Relaxed crystal structures

TlMnF4·H2O (C2/c), relaxed in r2SCAN+U:
{"group": "C2/c", "cell": {"a": 13.626, "b": 6.6, "c": 10.362, "beta": 102.4}, "sites": [["Tl", "8f", 0.0812, 0.2366, 0.4347], ["Mn", "4c", 0.25, 0.25, 0], ["Mn", "4e", 0, 0.744, 0.25], ["O", "8f", 0.2343, 0.3153, 0.2003], ["H", "8f", 0.1794, 0.4103, 0.2006], ["H", "8f", 0.2059, 0.1206, 0.7468], ["F", "8f", 0.0713, 0.4543, 0.6824], ["F", "8f", 0.0746, 0.0586, 0.6873], ["F", "8f", 0.1052, 0.2453, 0.9384], ["F", "8f", 0.2498, 0.4789, 0.4671]]}

LiMnF4 (P21/c), relaxed in r2SCAN+U:
{"group": "P2_1/c", "cell": {"a": 5.402, "b": 4.624, "c": 5.719, "beta": 113.54}, "sites": [["Mn", "2a", 0, 0, 0], ["Li", "2d", 0.5, 0, 0.5], ["F", "4e", 0.1515, 0.2838, 0.8623], ["F", "4e", 0.6734, 0.3149, 0.3574]]}

Li2MnF5 (C2/c), relaxed in r2SCAN+U:
{"group": "C2/c", "cell": {"a": 9.901, "b": 4.967, "c": 7.365, "beta": 112.2}, "sites": [["Mn", "4a", 0, 0, 0], ["F", "4e", 0, 0.2159, 0.25], ["F", "8f", 0.0852, 0.3123, 0.9531], ["F", "8f", 0.1805, 0.8515, 0.148], ["Li", "8f", 0.1334, 0.5092, 0.238]]}

Li2MnF6 (P321), relaxed in r2SCAN+U:
{"group": "P321", "cell": {"a": 8.364, "c": 4.556}, "sites": [["Mn", "1a", 0, 0, 0], ["Mn", "2d", "1/3", "2/3", 0.5092], ["Li", "3e", 0.364, 0, 0], ["Li", "3f", 0.6988, 0, 0.5], ["F", "6g", 0.1092, 0.9023, 0.7777], ["F", "6g", 0.422, 0.5494, 0.7333], ["F", "6g", 0.2369, 0.7771, 0.2854]]}

Li4MnOF4 (I4/mmm), relaxed in r2SCAN+U:
{"group": "I4/mmm", "cell": {"a": 2.951, "c": 20.68}, "sites": [["Mn", "2a", 0, 0, 0], ["O", "2b", 0, 0, 0.5], ["F", "4e", 0, 0, 0.1103], ["Li", "4e", 0, 0, 0.2036], ["F", "4e", 0, 0, 0.2972], ["Li", "4e", 0, 0, 0.3929]]}

Li4MnOF4 (I4/mmm), relaxed in r2SCAN:
{"group": "I4/mmm", "cell": {"a": 2.936, "c": 20.755}, "sites": [["Mn", "2a", 0, 0, 0], ["O", "2b", 0, 0, 0.5], ["F", "4e", 0, 0, 0.1103], ["Li", "4e", 0, 0, 0.2036], ["F", "4e", 0, 0, 0.2972], ["Li", "4e", 0, 0, 0.3928]]}

Li4MnOF4 (P4/nmm), relaxed in r2SCAN+U:
{"group": "P4/nmm", "origin": 2, "cell": {"a": 2.962, "c": 20.383}, "sites": [["Mn", "2c", 0.25, 0.25, 0.0558], ["F", "2c", 0.25, 0.25, 0.1683], ["Li", "2c", 0.25, 0.25, 0.2629], ["F", "2c", 0.25, 0.25, 0.3576], ["Li", "2c", 0.25, 0.25, 0.4525], ["F", "2c", 0.25, 0.25, 0.5475], ["Li", "2c", 0.25, 0.25, 0.6426], ["F", "2c", 0.25, 0.25, 0.7377], ["Li", "2c", 0.25, 0.25, 0.8343], ["O", "2c", 0.25, 0.25, 0.9396]]}

Li5Mn2O2F5 (I4/mmm), relaxed in r2SCAN+U:
{"group": "I4/mmm", "cell": {"a": 2.994, "c": 28.907}, "sites": [["Li", "2a", 0, 0, 0], ["F", "4e", 0, 0, 0.0668], ["Li", "4e", 0, 0, 0.1345], ["O", "4e", 0, 0, 0.2081], ["Mn", "4e", 0, 0, 0.2888], ["F", "4e", 0, 0, 0.3674], ["Li", "4e", 0, 0, 0.4337], ["F", "2b", 0, 0, 0.5]]}

Li7Mn2O2F7 (I4/mmm), relaxed in r2SCAN+U:
{"group": "I4/mmm", "cell": {"a": 2.971, "c": 36.806}, "sites": [["F", "2a", 0, 0, 0], ["Li", "4e", 0, 0, 0.0526], ["F", "4e", 0, 0, 0.1052], ["Li", "4e", 0, 0, 0.1586], ["O", "4e", 0, 0, 0.2167], ["Mn", "4e", 0, 0, 0.2808], ["F", "4e", 0, 0, 0.3429], ["Li", "4e", 0, 0, 0.3952], ["F", "4e", 0, 0, 0.4475], ["Li", "2b", 0, 0, 0.5]]}

Li3MnOF3 (P4/nmm), relaxed in r2SCAN+U:
{"group": "P4/nmm", "origin": 2, "cell": {"a": 2.982, "c": 16.429}, "sites": [["Mn", "2c", 0.25, 0.25, 0.0687], ["F", "2c", 0.25, 0.25, 0.2075], ["Li", "2c", 0.25, 0.25, 0.3244], ["F", "2c", 0.25, 0.25, 0.4414], ["Li", "2c", 0.25, 0.25, 0.5588], ["F", "2c", 0.25, 0.25, 0.6764], ["Li", "2c", 0.25, 0.25, 0.7958], ["O", "2c", 0.25, 0.25, 0.9258]]}

Li3MnOF3 (P4/nmm), relaxed in r2SCAN:
{"group": "P4/nmm", "origin": 2, "cell": {"a": 2.964, "c": 16.454}, "sites": [["Mn", "2c", 0.25, 0.25, 0.0675], ["F", "2c", 0.25, 0.25, 0.2068], ["Li", "2c", 0.25, 0.25, 0.324], ["F", "2c", 0.25, 0.25, 0.4413], ["Li", "2c", 0.25, 0.25, 0.5589], ["F", "2c", 0.25, 0.25, 0.6767], ["Li", "2c", 0.25, 0.25, 0.7962], ["O", "2c", 0.25, 0.25, 0.9259]]}

Li3MnOF3 (P4/mmm), relaxed in r2SCAN+U:
{"group": "P4/mmm", "cell": {"a": 2.986, "c": 24.565}, "sites": [["Mn", "1a", 0, 0, 0], ["O", "2g", 0, 0, 0.0971], ["Li", "2g", 0, 0, 0.1845], ["F", "2g", 0, 0, 0.2643], ["Li", "2g", 0, 0, 0.343], ["F", "2g", 0, 0, 0.4215], ["Li", "1b", 0, 0, 0.5], ["O", "1c", 0.5, 0.5, 0], ["Mn", "2h", 0.5, 0.5, 0.0943], ["F", "2h", 0.5, 0.5, 0.1869], ["Li", "2h", 0.5, 0.5, 0.2649], ["F", "2h", 0.5, 0.5, 0.3431], ["Li", "2h", 0.5, 0.5, 0.4215], ["F", "1d", 0.5, 0.5, 0.5]]}

Li3MnOF3 (Pmmn), relaxed in r2SCAN+U:
{"group": "Pmmn", "origin": 2, "cell": {"a": 3.393, "b": 4.144, "c": 11.779}, "sites": [["Li", "2a", 0.25, 0.25, 0.193], ["Li", "2a", 0.25, 0.25, 0.7256], ["Li", "2b", 0.25, 0.75, 0.0375], ["Mn", "2b", 0.25, 0.75, 0.5477], ["O", "2a", 0.25, 0.25, 0.5587], ["F", "2a", 0.25, 0.25, 0.0345], ["F", "2b", 0.25, 0.75, 0.1973], ["F", "2b", 0.25, 0.75, 0.7346]]}

LiF (P63mc), no spin, relaxed in r2SCAN+U:
{"group": "P6_3mc", "cell": {"a": 3.082, "c": 4.786}, "sites": [["Li", "2b", "1/3", "2/3", 0], ["F", "2b", "1/3", "2/3", 0.3899]]}
